Relaxed surfaces of KHf3TiN5 (R3m)

Miller indices refer to the conventional cell with roughly a = 3.2 Å, c = 41.8 Å. A slab's termination, or an adsorbate's site, needn't be the most stable one. Unless it was free, the lattice is the bulk crystal's, which may come from another functional.

A (1 0 -1 10) slab (15 Hf, 5 K, 25 N and 5 Ti atoms), relaxed in r2SCAN with the first 12 atoms held:
50
Lattice="3.2014 0 0 0 16.8285 0 0 0 25.627" pbc="T T F"
N 1.601 5.407 10.896
N 0 11.511 12.414
Hf 1.601 12.836 12.649
N 0 14.546 12.631
Hf 1.601 16.183 12.661
N 0 0.889 12.759
K 1.601 9.187 12.835
Ti 1.601 2.363 12.896
N 0 3.901 12.991
Hf 1.601 5.58 12.994
N 0 6.929 13.213
N 1.601 13.034 14.731
K 1.601 6.086 7.623
N 0 8.544 7.713
Hf 1.601 9.744 7.97
N 0 11.653 8.047
Hf 1.601 13.146 8.197
N 0 14.686 8.165
N 0 0.837 8.395
N 0 3.788 8.533
Ti 1.601 16.204 8.501
Hf 1.601 2.414 8.552
N 1.601 9.949 10.052
Hf 0 11.249 10.32
N 1.601 13.012 10.3
K 0 7.612 10.361
Hf 0 14.678 10.409
N 1.601 16.201 10.522
Ti 0 0.791 10.609
N 1.601 2.384 10.637
Hf 0 4.114 10.643
Hf 0 0.891 14.954
N 1.601 2.407 15.029
Hf 0 14.311 15.026
N 1.601 16.049 15.007
Ti 0 3.83 15.119
N 1.601 5.429 15.273
Hf 0 7.176 15.288
K 0 10.787 15.307
N 1.601 8.5 15.563
N 0 14.653 17.119
Hf 1.601 16.021 17.122
Hf 1.601 2.386 17.153
Ti 1.601 5.344 17.226
N 0 0.787 17.292
N 0 3.881 17.342
N 0 6.741 17.468
Hf 1.601 8.617 17.642
N 0 9.834 17.933
K 1.601 12.212 18.111

A (0001) slab (6 Hf, 2 K, 10 N and 2 Ti atoms), relaxed in r2SCAN with the first 10 atoms held:
20
Lattice="3.2014 0 0 0 5.545 0 0 0 29.6238" pbc="T T F"
N 0 0 12.371
N 1.601 2.772 12.371
Hf 0 1.848 13.722
Hf 1.601 4.621 13.722
N 1.601 0.924 14.951
N 0 3.697 14.951
Ti 0 0 16.107
Ti 1.601 2.772 16.107
N 0 1.848 17.341
N 1.601 4.621 17.341
K 0 0.065 7.913
N 1.601 4.643 9.938
N 0 1.825 9.985
Hf 1.601 0.932 10.933
Hf 0 3.684 10.855
Hf 1.601 0.915 18.751
Hf 0 3.71 18.835
N 0 0.024 19.717
N 1.601 2.749 19.765
K 0 1.78 21.738

A (10-17) slab (15 Hf, 5 K, 25 N and 5 Ti atoms), relaxed in r2SCAN with the first 19 atoms held:
50
Lattice="3.2014 0 0 -1.6007 15.4803 0 0 0 28.2582" pbc="T T F"
Ti 0 5.217 11.925
N 1.601 6.723 12.249
Hf 0 8.384 12.503
N 1.601 14.334 12.818
N 1.601 9.685 12.922
K 0 11.973 12.886
Hf 1.601 0.129 13.248
N 0 1.822 13.487
Hf 1.601 3.436 13.761
N 0 4.939 14.088
Ti 1.601 6.375 14.444
N 0 7.882 14.768
Hf 1.601 9.542 15.022
N 1.601 0.013 15.336
N 0 10.843 15.441
K 1.601 13.132 15.405
Hf 0 1.287 15.767
N 1.601 2.981 16.005
Hf 0 4.595 16.28
N 1.601 12.382 7.587
Hf 0 13.407 8.059
N 1.601 15.271 8.54
Hf 1.601 1.151 8.911
N 0 2.708 9.141
K 1.601 10.643 9.615
Ti 1.601 4.136 9.658
N 0 5.559 9.763
Hf 1.601 7.095 10.159
N 0 13.182 10.201
N 0 8.403 10.373
Hf 1.601 14.367 10.678
N 1.601 0.716 10.966
Hf 0 2.311 11.327
N 1.601 3.8 11.643
N 1.601 6.087 16.558
Ti 0 7.471 16.847
N 1.601 9.035 17.244
Hf 0 10.771 17.537
N 0 1.284 17.888
Hf 1.601 2.596 18.144
N 1.601 12.011 18.097
N 0 4.149 18.542
K 0 14.45 18.504
Hf 1.601 5.724 18.656
N 0 7.164 19.051
Ti 1.601 8.602 19.142
N 0 9.925 19.615
Hf 1.601 11.603 20.15
N 0 12.644 20.878
K 1.601 14.12 22.413
